Relaxed structures from a DFT study of the reaction SiH2Cl* → SiHCl* + H* (decomposition of an adsorbed fragment; the group's H moves to a surface Si atom that is two bonds from its site, and its Si atom bonds to a surface Si atom that is two bonds from its site) at the two atoms of one dimer (Si-SiH2Cl and Si-Cl) on otherwise clean Si(001)-2×1, strained by −3.0% in its plane

They can include metastable forms and reference structures, such as a clean host or a free molecule. Learned potentials proposed many of the starting structures, and made any amorphous part.

A slab (Cl2H34Si113), relaxed in r2SCAN+rVV10 with the first 64 atoms held:
149
Lattice="14.9135 0 0 0 14.9135 0 0 0 25" pbc="T T F"
H 1.864 0.753 6
H 5.593 0.753 6
H 9.321 0.753 6
H 13.049 0.753 6
H 1.864 2.975 6
H 5.593 2.975 6
H 9.321 2.975 6
H 13.049 2.975 6
H 1.864 4.482 6
H 5.593 4.482 6
H 9.321 4.482 6
H 13.049 4.482 6
H 1.864 6.704 6
H 5.593 6.704 6
H 9.321 6.704 6
H 13.049 6.704 6
H 1.864 8.21 6
H 5.593 8.21 6
H 9.321 8.21 6
H 13.049 8.21 6
H 1.864 10.432 6
H 5.593 10.432 6
H 9.321 10.432 6
H 13.049 10.432 6
H 1.864 11.938 6
H 5.593 11.938 6
H 9.321 11.938 6
H 13.049 11.938 6
H 1.864 14.16 6
H 5.593 14.16 6
H 9.321 14.16 6
H 13.049 14.16 6
Si 1.864 1.864 6.993
Si 5.593 1.864 6.993
Si 9.321 1.864 6.993
Si 13.049 1.864 6.993
Si 1.864 5.593 6.993
Si 5.593 5.593 6.993
Si 9.321 5.593 6.993
Si 13.049 5.593 6.993
Si 1.864 9.321 6.993
Si 5.593 9.321 6.993
Si 9.321 9.321 6.993
Si 13.049 9.321 6.993
Si 1.864 13.049 6.993
Si 5.593 13.049 6.993
Si 9.321 13.049 6.993
Si 13.049 13.049 6.993
Si 0 1.864 8.38
Si 3.728 1.864 8.38
Si 7.457 1.864 8.38
Si 11.185 1.864 8.38
Si 0 5.593 8.38
Si 3.728 5.593 8.38
Si 7.457 5.593 8.38
Si 11.185 5.593 8.38
Si 0 9.321 8.38
Si 3.728 9.321 8.38
Si 7.457 9.321 8.38
Si 11.185 9.321 8.38
Si 0 13.049 8.38
Si 3.728 13.049 8.38
Si 7.457 13.049 8.38
Si 11.185 13.049 8.38
Si 11.233 7.47 9.749
Si 3.762 0.007 9.774
Si 11.195 0.004 9.789
Si 14.858 0.005 9.765
Si 3.77 3.722 9.757
Si 7.425 3.728 9.755
Si 11.246 3.714 9.765
Si 14.884 3.726 9.771
Si 3.752 7.462 9.759
Si 7.41 7.46 9.766
Si 14.876 7.454 9.757
Si 3.774 11.183 9.767
Si 7.421 11.185 9.766
Si 11.213 11.178 9.781
Si 14.877 11.188 9.764
Si 7.432 14.908 9.798
Si 9.331 3.682 11.036
Si 9.335 7.454 11.035
Si 1.847 0.008 11.062
Si 1.88 3.73 11.066
Si 1.854 7.451 11.067
Si 9.305 11.145 11.096
Si 1.868 11.185 11.059
Si 9.317 0.011 11.16
Si 13.033 0.035 11.244
Si 5.596 3.72 11.216
Si 13.053 7.436 11.219
Si 5.568 7.466 11.228
Si 5.603 11.182 11.244
Si 13.054 11.194 11.243
Si 5.589 0.03 11.259
Si 13.071 3.722 11.257
Si 9.464 5.572 12.315
Si 1.85 1.867 12.432
Si 1.893 5.591 12.436
Si 1.847 9.322 12.421
Si 1.86 13.051 12.416
Si 9.311 1.899 12.522
Si 9.236 9.273 12.461
Si 9.327 12.989 12.484
Si 5.588 5.587 12.615
Si 13.085 9.304 12.629
Si 5.601 1.897 12.707
Si 13.001 1.876 12.717
Si 13.065 5.595 12.671
Si 5.562 9.316 12.68
Si 5.551 13.063 12.653
Si 13.073 13.073 12.654
Si 7.648 5.588 13.678
Si 11.112 9.24 13.872
Si 0.068 1.748 13.979
Si 3.631 2 13.979
Si 11.052 1.987 14.049
Si 3.679 5.473 13.985
Si 11.117 5.463 13.951
Si 0.103 5.704 13.966
Si 0.083 9.185 13.987
Si 7.477 9.253 14.04
Si 3.614 9.445 13.968
Si 3.62 12.936 13.974
Si 7.492 13.062 13.955
Si 0.094 13.176 13.973
Si 11.166 13.228 14.011
Si 7.508 2.06 14.102
Si 2.736 0.015 14.719
Si 0.989 3.722 14.724
Si 2.748 7.447 14.715
Si 0.97 11.18 14.715
Si 10.39 11.224 14.744
Si 8.47 0.08 14.788
Si 10.487 7.375 15.137
Si 8.338 3.963 15.234
Si 8.102 7.296 15.202
Si 8.067 11.19 15.215
Si 10.68 0.102 15.441
Si 0.536 0.005 15.513
Si 3.194 3.735 15.521
Si 0.547 7.437 15.518
Si 3.174 11.187 15.511
Si 10.74 3.783 15.556
H 5.789 5.546 16.339
Si 7.257 5.57 16.616
H 7.737 11.223 16.665
Cl 11.306 7.485 17.043
Cl 7.485 5.634 18.666

A slab (Cl2H34Si113), relaxed in r2SCAN+rVV10 with the first 64 atoms held:
149
Lattice="14.9135 0 0 0 14.9135 0 0 0 25" pbc="T T F"
H 1.864 0.753 6
H 5.593 0.753 6
H 9.321 0.753 6
H 13.049 0.753 6
H 1.864 2.975 6
H 5.593 2.975 6
H 9.321 2.975 6
H 13.049 2.975 6
H 1.864 4.482 6
H 5.593 4.482 6
H 9.321 4.482 6
H 13.049 4.482 6
H 1.864 6.704 6
H 5.593 6.704 6
H 9.321 6.704 6
H 13.049 6.704 6
H 1.864 8.21 6
H 5.593 8.21 6
H 9.321 8.21 6
H 13.049 8.21 6
H 1.864 10.432 6
H 5.593 10.432 6
H 9.321 10.432 6
H 13.049 10.432 6
H 1.864 11.938 6
H 5.593 11.938 6
H 9.321 11.938 6
H 13.049 11.938 6
H 1.864 14.16 6
H 5.593 14.16 6
H 9.321 14.16 6
H 13.049 14.16 6
Si 1.864 1.864 6.993
Si 5.593 1.864 6.993
Si 9.321 1.864 6.993
Si 13.049 1.864 6.993
Si 1.864 5.593 6.993
Si 5.593 5.593 6.993
Si 9.321 5.593 6.993
Si 13.049 5.593 6.993
Si 1.864 9.321 6.993
Si 5.593 9.321 6.993
Si 9.321 9.321 6.993
Si 13.049 9.321 6.993
Si 1.864 13.049 6.993
Si 5.593 13.049 6.993
Si 9.321 13.049 6.993
Si 13.049 13.049 6.993
Si 0 1.864 8.38
Si 3.728 1.864 8.38
Si 7.457 1.864 8.38
Si 11.185 1.864 8.38
Si 0 5.593 8.38
Si 3.728 5.593 8.38
Si 7.457 5.593 8.38
Si 11.185 5.593 8.38
Si 0 9.321 8.38
Si 3.728 9.321 8.38
Si 7.457 9.321 8.38
Si 11.185 9.321 8.38
Si 0 13.049 8.38
Si 3.728 13.049 8.38
Si 7.457 13.049 8.38
Si 11.185 13.049 8.38
Si 3.761 0.005 9.772
Si 11.179 0.004 9.788
Si 14.857 0.006 9.763
Si 3.788 3.72 9.76
Si 7.449 3.722 9.771
Si 11.262 3.716 9.761
Si 14.901 3.727 9.77
Si 3.747 7.461 9.755
Si 7.409 7.462 9.767
Si 11.23 7.471 9.75
Si 14.872 7.456 9.759
Si 3.777 11.183 9.769
Si 7.416 11.184 9.765
Si 11.207 11.178 9.781
Si 14.881 11.186 9.761
Si 7.413 14.911 9.79
Si 9.333 7.465 11.041
Si 1.846 0.006 11.058
Si 9.294 0.019 11.149
Si 1.895 3.73 11.067
Si 9.37 3.672 11.055
Si 1.852 7.45 11.065
Si 1.869 11.187 11.06
Si 9.298 11.15 11.096
Si 13.022 0.036 11.23
Si 5.612 3.704 11.227
Si 13.086 3.73 11.249
Si 13.046 7.443 11.224
Si 5.561 7.462 11.221
Si 13.055 11.186 11.231
Si 5.576 0.025 11.266
Si 5.603 11.187 11.251
Si 9.456 5.578 12.311
Si 1.858 1.864 12.429
Si 1.894 5.592 12.439
Si 1.842 9.321 12.418
Si 1.854 13.054 12.417
Si 9.228 9.286 12.475
Si 9.248 13.006 12.464
Si 9.273 1.887 12.55
Si 5.584 5.585 12.605
Si 13.075 9.312 12.639
Si 13.088 13.072 12.626
Si 5.617 1.884 12.728
Si 13.026 1.877 12.699
Si 13.072 5.597 12.671
Si 5.556 9.308 12.671
Si 5.566 13.061 12.67
Si 7.637 5.569 13.671
Si 11.114 5.509 13.938
Si 11.107 9.267 13.901
Si 11.15 13.162 13.928
Si 0.08 1.749 13.976
Si 3.635 1.985 13.979
Si 3.683 5.469 13.987
Si 0.105 5.71 13.971
Si 0.081 9.187 13.984
Si 7.459 9.234 14.044
Si 3.61 9.44 13.962
Si 3.62 12.937 13.971
Si 0.088 13.18 13.976
Si 7.491 13.154 13.996
Si 7.529 1.903 14.127
Si 11.101 2.074 14.052
Si 2.726 0.008 14.724
Si 0.994 3.727 14.722
Si 2.748 7.443 14.715
Si 0.968 11.182 14.711
Si 10.29 11.229 14.745
Si 10.098 0.137 14.759
Si 10.47 7.394 15.148
Si 8.23 3.903 15.204
Si 8.087 7.274 15.204
Si 7.964 11.208 15.194
Si 0.521 0.008 15.519
Si 7.907 0.014 15.509
Si 3.196 3.727 15.516
Si 10.639 3.837 15.52
Si 0.546 7.443 15.521
Si 3.171 11.186 15.504
H 5.769 5.566 16.383
Si 7.244 5.546 16.619
H 7.676 11.225 16.654
Cl 11.289 7.481 17.053
Cl 7.533 5.585 18.662

A slab (Cl2H36Si113), relaxed in r2SCAN+rVV10 with the first 64 atoms held:
151
Lattice="14.9135 0 0 0 14.9135 0 0 0 25" pbc="T T F"
H 1.864 0.753 6
H 5.593 0.753 6
H 9.321 0.753 6
H 13.049 0.753 6
H 1.864 2.975 6
H 5.593 2.975 6
H 9.321 2.975 6
H 13.049 2.975 6
H 1.864 4.482 6
H 5.593 4.482 6
H 9.321 4.482 6
H 13.049 4.482 6
H 1.864 6.704 6
H 5.593 6.704 6
H 9.321 6.704 6
H 13.049 6.704 6
H 1.864 8.21 6
H 5.593 8.21 6
H 9.321 8.21 6
H 13.049 8.21 6
H 1.864 10.432 6
H 5.593 10.432 6
H 9.321 10.432 6
H 13.049 10.432 6
H 1.864 11.938 6
H 5.593 11.938 6
H 9.321 11.938 6
H 13.049 11.938 6
H 1.864 14.16 6
H 5.593 14.16 6
H 9.321 14.16 6
H 13.049 14.16 6
Si 1.864 1.864 6.993
Si 5.593 1.864 6.993
Si 9.321 1.864 6.993
Si 13.049 1.864 6.993
Si 1.864 5.593 6.993
Si 5.593 5.593 6.993
Si 9.321 5.593 6.993
Si 13.049 5.593 6.993
Si 1.864 9.321 6.993
Si 5.593 9.321 6.993
Si 9.321 9.321 6.993
Si 13.049 9.321 6.993
Si 1.864 13.049 6.993
Si 5.593 13.049 6.993
Si 9.321 13.049 6.993
Si 13.049 13.049 6.993
Si 0 1.864 8.38
Si 3.728 1.864 8.38
Si 7.457 1.864 8.38
Si 11.185 1.864 8.38
Si 0 5.593 8.38
Si 3.728 5.593 8.38
Si 7.457 5.593 8.38
Si 11.185 5.593 8.38
Si 0 9.321 8.38
Si 3.728 9.321 8.38
Si 7.457 9.321 8.38
Si 11.185 9.321 8.38
Si 0 13.049 8.38
Si 3.728 13.049 8.38
Si 7.457 13.049 8.38
Si 11.185 13.049 8.38
Si 3.758 0.003 9.775
Si 7.406 0.002 9.786
Si 11.179 0.006 9.784
Si 14.853 0.001 9.766
Si 3.782 3.72 9.758
Si 7.436 3.725 9.759
Si 11.261 3.718 9.753
Si 14.901 3.726 9.765
Si 3.75 7.463 9.758
Si 7.413 7.46 9.768
Si 11.228 7.469 9.752
Si 14.87 7.459 9.762
Si 3.783 11.184 9.773
Si 7.427 11.183 9.77
Si 11.215 11.177 9.785
Si 14.88 11.186 9.769
Si 9.358 3.693 11.028
Si 9.333 7.497 11.046
Si 1.842 -0.001 11.06
Si 9.287 0.018 11.131
Si 1.89 3.729 11.067
Si 1.853 7.456 11.065
Si 1.874 11.188 11.062
Si 9.31 11.155 11.101
Si 13.016 0.003 11.235
Si 5.606 3.703 11.223
Si 13.084 3.722 11.238
Si 5.566 7.473 11.224
Si 13.044 7.465 11.229
Si 13.056 11.182 11.25
Si 5.575 0.006 11.269
Si 5.613 11.186 11.257
Si 9.434 5.59 12.292
Si 1.853 1.862 12.424
Si 1.896 5.594 12.433
Si 1.848 9.323 12.424
Si 9.272 13.029 12.443
Si 1.855 13.051 12.427
Si 9.249 1.908 12.495
Si 9.268 9.295 12.494
Si 5.571 5.587 12.597
Si 13.105 5.596 12.643
Si 5.6 1.874 12.712
Si 13.047 1.861 12.674
Si 5.58 9.314 12.687
Si 13.044 9.316 12.679
Si 5.59 13.05 12.693
Si 13.047 13.058 12.668
Si 7.623 5.585 13.667
Si 11.133 5.585 13.88
Si 11.08 13.012 13.948
Si 0.081 1.739 13.981
Si 11.084 1.924 13.97
Si 3.627 1.977 13.974
Si 3.677 5.47 13.985
Si 0.115 5.713 13.973
Si 0.08 9.192 13.982
Si 11.075 9.328 13.962
Si 3.623 9.442 13.967
Si 3.63 12.928 13.978
Si 7.543 13.104 14
Si 0.078 13.167 13.978
Si 7.519 1.866 14.094
Si 7.496 9.27 14.051
Si 0.995 3.722 14.715
Si 2.752 7.448 14.715
Si 0.976 11.18 14.721
Si 2.727 14.909 14.726
Si 10.089 0.011 14.773
Si 10.48 3.799 15.212
Si 8.094 3.889 15.198
Si 8.105 7.287 15.19
Si 10.492 7.414 15.15
Si 8.071 11.195 15.244
Si 10.466 11.176 15.246
Si 3.196 3.722 15.511
Si 0.551 7.449 15.52
Si 3.178 11.181 15.513
Si 0.522 14.909 15.519
Si 7.899 14.911 15.497
H 5.769 5.613 16.435
H 11.082 3.815 16.574
Si 7.249 5.596 16.63
H 7.531 11.221 16.634
H 11.074 11.199 16.606
Cl 11.302 7.363 17.064
Cl 7.606 5.606 18.661

A slab (Cl2H36Si113), relaxed in r2SCAN+rVV10 with the first 64 atoms held:
151
Lattice="14.9135 0 0 0 14.9135 0 0 0 25" pbc="T T F"
H 1.864 0.753 6
H 5.593 0.753 6
H 9.321 0.753 6
H 13.049 0.753 6
H 1.864 2.975 6
H 5.593 2.975 6
H 9.321 2.975 6
H 13.049 2.975 6
H 1.864 4.482 6
H 5.593 4.482 6
H 9.321 4.482 6
H 13.049 4.482 6
H 1.864 6.704 6
H 5.593 6.704 6
H 9.321 6.704 6
H 13.049 6.704 6
H 1.864 8.21 6
H 5.593 8.21 6
H 9.321 8.21 6
H 13.049 8.21 6
H 1.864 10.432 6
H 5.593 10.432 6
H 9.321 10.432 6
H 13.049 10.432 6
H 1.864 11.938 6
H 5.593 11.938 6
H 9.321 11.938 6
H 13.049 11.938 6
H 1.864 14.16 6
H 5.593 14.16 6
H 9.321 14.16 6
H 13.049 14.16 6
Si 1.864 1.864 6.993
Si 5.593 1.864 6.993
Si 9.321 1.864 6.993
Si 13.049 1.864 6.993
Si 1.864 5.593 6.993
Si 5.593 5.593 6.993
Si 9.321 5.593 6.993
Si 13.049 5.593 6.993
Si 1.864 9.321 6.993
Si 5.593 9.321 6.993
Si 9.321 9.321 6.993
Si 13.049 9.321 6.993
Si 1.864 13.049 6.993
Si 5.593 13.049 6.993
Si 9.321 13.049 6.993
Si 13.049 13.049 6.993
Si 0 1.864 8.38
Si 3.728 1.864 8.38
Si 7.457 1.864 8.38
Si 11.185 1.864 8.38
Si 0 5.593 8.38
Si 3.728 5.593 8.38
Si 7.457 5.593 8.38
Si 11.185 5.593 8.38
Si 0 9.321 8.38
Si 3.728 9.321 8.38
Si 7.457 9.321 8.38
Si 11.185 9.321 8.38
Si 0 13.049 8.38
Si 3.728 13.049 8.38
Si 7.457 13.049 8.38
Si 11.185 13.049 8.38
Si 3.758 0.003 9.775
Si 7.406 0.002 9.786
Si 11.18 0.006 9.783
Si 14.854 0.001 9.766
Si 3.78 3.72 9.758
Si 7.433 3.726 9.758
Si 11.26 3.718 9.753
Si 14.9 3.726 9.764
Si 3.75 7.463 9.758
Si 7.413 7.46 9.768
Si 11.229 7.47 9.752
Si 14.87 7.458 9.762
Si 3.784 11.184 9.773
Si 7.428 11.183 9.771
Si 11.215 11.177 9.785
Si 14.881 11.186 9.769
Si 9.356 3.698 11.026
Si 9.332 7.5 11.045
Si 1.843 0.002 11.06
Si 9.287 0.02 11.13
Si 1.889 3.73 11.066
Si 1.853 7.457 11.066
Si 1.876 11.189 11.063
Si 9.312 11.159 11.103
Si 13.017 0.003 11.234
Si 5.604 3.703 11.223
Si 13.083 3.722 11.238
Si 5.566 7.473 11.225
Si 13.044 7.464 11.229
Si 5.575 0.007 11.269
Si 5.613 11.186 11.257
Si 13.057 11.182 11.25
Si 9.433 5.594 12.292
Si 1.85 1.864 12.425
Si 1.894 5.594 12.432
Si 1.848 9.324 12.425
Si 9.272 13.033 12.446
Si 1.856 13.054 12.427
Si 9.246 1.912 12.489
Si 9.267 9.297 12.494
Si 5.569 5.587 12.597
Si 13.105 5.595 12.643
Si 5.598 1.874 12.712
Si 13.047 1.86 12.674
Si 5.58 9.314 12.688
Si 13.046 9.315 12.679
Si 5.59 13.05 12.694
Si 13.048 13.058 12.667
Si 7.621 5.585 13.667
Si 11.133 5.581 13.88
Si 0.079 1.737 13.984
Si 11.08 1.921 13.963
Si 3.624 1.978 13.974
Si 3.674 5.469 13.984
Si 0.115 5.709 13.973
Si 0.08 9.189 13.984
Si 11.076 9.321 13.96
Si 3.623 9.443 13.969
Si 3.63 12.928 13.98
Si 11.084 13.008 13.952
Si 7.542 13.104 14.002
Si 0.08 13.165 13.977
Si 7.518 1.867 14.093
Si 7.496 9.269 14.051
Si 0.993 3.719 14.72
Si 2.751 7.449 14.714
Si 0.976 11.177 14.722
Si 2.726 14.909 14.726
Si 10.083 0.006 14.765
Si 10.49 7.41 15.149
Si 10.479 3.793 15.21
Si 8.092 3.889 15.197
Si 8.103 7.285 15.192
Si 8.068 11.193 15.245
Si 10.465 11.169 15.246
Si 7.897 -0.001 15.498
Si 3.195 3.722 15.513
Si 0.55 7.445 15.521
Si 3.177 11.182 15.515
Si 0.521 14.905 15.52
H 5.776 5.61 16.481
H 11.08 3.812 16.573
Si 7.261 5.594 16.642
H 7.529 11.22 16.634
H 11.071 11.193 16.606
Cl 11.3 7.364 17.063
Cl 7.657 5.598 18.665

A slab (Cl2H34Si113), relaxed in r2SCAN+rVV10 with the first 64 atoms held:
149
Lattice="14.9135 0 0 0 14.9135 0 0 0 25" pbc="T T F"
H 1.864 0.753 6
H 5.593 0.753 6
H 9.321 0.753 6
H 13.049 0.753 6
H 1.864 2.975 6
H 5.593 2.975 6
H 9.321 2.975 6
H 13.049 2.975 6
H 1.864 4.482 6
H 5.593 4.482 6
H 9.321 4.482 6
H 13.049 4.482 6
H 1.864 6.704 6
H 5.593 6.704 6
H 9.321 6.704 6
H 13.049 6.704 6
H 1.864 8.21 6
H 5.593 8.21 6
H 9.321 8.21 6
H 13.049 8.21 6
H 1.864 10.432 6
H 5.593 10.432 6
H 9.321 10.432 6
H 13.049 10.432 6
H 1.864 11.938 6
H 5.593 11.938 6
H 9.321 11.938 6
H 13.049 11.938 6
H 1.864 14.16 6
H 5.593 14.16 6
H 9.321 14.16 6
H 13.049 14.16 6
Si 1.864 1.864 6.993
Si 5.593 1.864 6.993
Si 9.321 1.864 6.993
Si 13.049 1.864 6.993
Si 1.864 5.593 6.993
Si 5.593 5.593 6.993
Si 9.321 5.593 6.993
Si 13.049 5.593 6.993
Si 1.864 9.321 6.993
Si 5.593 9.321 6.993
Si 9.321 9.321 6.993
Si 13.049 9.321 6.993
Si 1.864 13.049 6.993
Si 5.593 13.049 6.993
Si 9.321 13.049 6.993
Si 13.049 13.049 6.993
Si 0 1.864 8.38
Si 3.728 1.864 8.38
Si 7.457 1.864 8.38
Si 11.185 1.864 8.38
Si 0 5.593 8.38
Si 3.728 5.593 8.38
Si 7.457 5.593 8.38
Si 11.185 5.593 8.38
Si 0 9.321 8.38
Si 3.728 9.321 8.38
Si 7.457 9.321 8.38
Si 11.185 9.321 8.38
Si 0 13.049 8.38
Si 3.728 13.049 8.38
Si 7.457 13.049 8.38
Si 11.185 13.049 8.38
Si 3.757 0.003 9.773
Si 7.405 0.003 9.783
Si 11.176 0.006 9.785
Si 14.853 0.001 9.765
Si 3.784 3.72 9.758
Si 7.44 3.725 9.763
Si 11.26 3.717 9.755
Si 14.903 3.726 9.764
Si 3.747 7.463 9.755
Si 7.408 7.461 9.764
Si 11.225 7.469 9.752
Si 14.87 7.459 9.761
Si 3.785 11.184 9.773
Si 7.431 11.183 9.774
Si 11.214 11.177 9.786
Si 14.881 11.185 9.768
Si 9.363 3.692 11.04
Si 9.326 7.499 11.042
Si 1.842 0 11.06
Si 9.283 0.021 11.132
Si 1.892 3.729 11.066
Si 1.852 7.456 11.065
Si 1.876 11.187 11.062
Si 9.315 11.159 11.112
Si 13.017 0.002 11.232
Si 5.607 3.704 11.224
Si 13.085 3.721 11.236
Si 5.562 7.475 11.219
Si 13.044 7.464 11.227
Si 13.058 11.181 11.248
Si 5.573 0.008 11.266
Si 5.614 11.187 11.258
Si 9.432 5.595 12.295
Si 1.855 1.862 12.425
Si 1.895 5.593 12.431
Si 1.849 9.323 12.425
Si 1.856 13.052 12.425
Si 9.248 1.906 12.507
Si 9.266 9.294 12.497
Si 9.269 13.036 12.453
Si 5.568 5.592 12.593
Si 13.109 5.595 12.639
Si 5.6 1.873 12.711
Si 13.055 1.859 12.67
Si 5.579 9.312 12.686
Si 13.049 9.314 12.676
Si 5.589 13.054 12.69
Si 13.053 13.056 12.664
Si 7.617 5.591 13.666
Si 11.142 5.59 13.876
Si 0.085 1.736 13.983
Si 11.1 1.913 13.974
Si 3.628 1.979 13.976
Si 3.676 5.474 13.981
Si 0.117 5.709 13.972
Si 0.081 9.188 13.985
Si 11.084 9.315 13.96
Si 3.624 9.443 13.969
Si 3.63 12.932 13.976
Si 11.095 13.013 13.952
Si 7.534 13.115 14.003
Si 0.081 13.164 13.977
Si 7.513 1.858 14.099
Si 7.492 9.264 14.051
Si 0.997 3.719 14.717
Si 2.751 7.451 14.717
Si 0.977 11.176 14.721
Si 2.728 14.912 14.727
Si 10.091 0.008 14.769
Si 10.454 3.793 15.153
Si 8.076 3.887 15.194
Si 8.108 7.285 15.195
Si 10.495 7.409 15.158
Si 8.05 11.197 15.239
Si 10.44 11.172 15.19
Si 3.199 3.726 15.51
Si 0.55 7.444 15.522
Si 3.18 11.185 15.511
Si 0.523 14.905 15.521
Si 7.897 14.911 15.51
H 5.772 5.616 16.455
Si 7.253 5.595 16.638
H 7.525 11.22 16.633
Cl 11.305 7.357 17.07
Cl 7.625 5.598 18.665

A slab (Cl2H34Si113), relaxed in r2SCAN+rVV10 with the first 64 atoms held:
149
Lattice="14.9135 0 0 0 14.9135 0 0 0 25" pbc="T T F"
H 1.864 0.753 6
H 5.593 0.753 6
H 9.321 0.753 6
H 13.049 0.753 6
H 1.864 2.975 6
H 5.593 2.975 6
H 9.321 2.975 6
H 13.049 2.975 6
H 1.864 4.482 6
H 5.593 4.482 6
H 9.321 4.482 6
H 13.049 4.482 6
H 1.864 6.704 6
H 5.593 6.704 6
H 9.321 6.704 6
H 13.049 6.704 6
H 1.864 8.21 6
H 5.593 8.21 6
H 9.321 8.21 6
H 13.049 8.21 6
H 1.864 10.432 6
H 5.593 10.432 6
H 9.321 10.432 6
H 13.049 10.432 6
H 1.864 11.938 6
H 5.593 11.938 6
H 9.321 11.938 6
H 13.049 11.938 6
H 1.864 14.16 6
H 5.593 14.16 6
H 9.321 14.16 6
H 13.049 14.16 6
Si 1.864 1.864 6.993
Si 5.593 1.864 6.993
Si 9.321 1.864 6.993
Si 13.049 1.864 6.993
Si 1.864 5.593 6.993
Si 5.593 5.593 6.993
Si 9.321 5.593 6.993
Si 13.049 5.593 6.993
Si 1.864 9.321 6.993
Si 5.593 9.321 6.993
Si 9.321 9.321 6.993
Si 13.049 9.321 6.993
Si 1.864 13.049 6.993
Si 5.593 13.049 6.993
Si 9.321 13.049 6.993
Si 13.049 13.049 6.993
Si 0 1.864 8.38
Si 3.728 1.864 8.38
Si 7.457 1.864 8.38
Si 11.185 1.864 8.38
Si 0 5.593 8.38
Si 3.728 5.593 8.38
Si 7.457 5.593 8.38
Si 11.185 5.593 8.38
Si 0 9.321 8.38
Si 3.728 9.321 8.38
Si 7.457 9.321 8.38
Si 11.185 9.321 8.38
Si 0 13.049 8.38
Si 3.728 13.049 8.38
Si 7.457 13.049 8.38
Si 11.185 13.049 8.38
Si 11.248 3.713 9.749
Si 11.224 7.47 9.743
Si 3.755 0.004 9.787
Si 7.402 0.004 9.781
Si 11.178 0.006 9.787
Si 14.84 0.002 9.776
Si 3.783 3.724 9.768
Si 7.447 3.722 9.761
Si 14.9 3.728 9.768
Si 3.77 7.463 9.753
Si 7.415 7.458 9.76
Si 14.866 7.459 9.761
Si 3.778 11.18 9.78
Si 7.432 11.184 9.764
Si 11.201 11.182 9.778
Si 14.877 11.183 9.77
Si 9.361 3.68 11.046
Si 1.864 7.454 11.043
Si 9.331 7.477 11.032
Si 1.83 0.002 11.074
Si 9.28 0.033 11.121
Si 1.885 3.731 11.085
Si 1.865 11.183 11.081
Si 9.304 11.16 11.107
Si 5.619 3.699 11.222
Si 13.073 3.701 11.221
Si 5.584 7.467 11.227
Si 13.038 7.461 11.224
Si 5.622 11.193 11.246
Si 13.045 11.204 11.232
Si 5.58 0.02 11.276
Si 13.009 0.007 11.259
Si 9.47 5.586 12.293
Si 1.962 5.623 12.437
Si 1.911 9.291 12.432
Si 1.854 13.048 12.449
Si 9.304 13.046 12.435
Si 1.86 1.865 12.458
Si 9.277 1.893 12.519
Si 9.296 9.281 12.473
Si 5.628 5.577 12.598
Si 13.003 5.577 12.608
Si 12.96 9.333 12.639
Si 5.646 1.883 12.731
Si 13.011 1.871 12.699
Si 5.615 9.327 12.671
Si 5.611 13.052 12.685
Si 13.019 13.051 12.687
Si 7.672 5.57 13.676
Si 0.041 5.533 13.881
Si 11.101 5.475 13.943
Si 0.01 9.356 13.906
Si 0.059 1.737 14.002
Si 3.663 1.98 13.985
Si 11.08 2.037 14.034
Si 3.728 5.5 13.97
Si 3.669 9.417 13.964
Si 11.043 9.398 14.001
Si 3.651 12.948 13.977
Si 11.064 12.957 13.988
Si 0.059 13.171 13.999
Si 7.549 13.176 14.008
Si 7.562 1.898 14.126
Si 7.515 9.219 14.053
Si 2.748 0.01 14.737
Si 10.187 0.045 14.744
Si 1.095 3.658 14.725
Si 0.943 7.443 14.718
Si 1.072 11.24 14.725
Si 8.473 11.203 14.78
Si 10.563 7.41 15.118
Si 8.268 3.898 15.203
Si 8.172 7.266 15.207
Si 3.265 7.455 15.154
Si 7.99 0.027 15.519
Si 3.28 3.747 15.507
Si 10.677 3.799 15.544
Si 3.26 11.178 15.501
Si 10.68 11.189 15.513
Si 0.539 14.91 15.518
H 5.805 5.588 16.321
Si 7.274 5.552 16.602
H 3.551 7.467 16.616
Cl 11.4 7.401 17.025
Cl 7.485 5.597 18.655
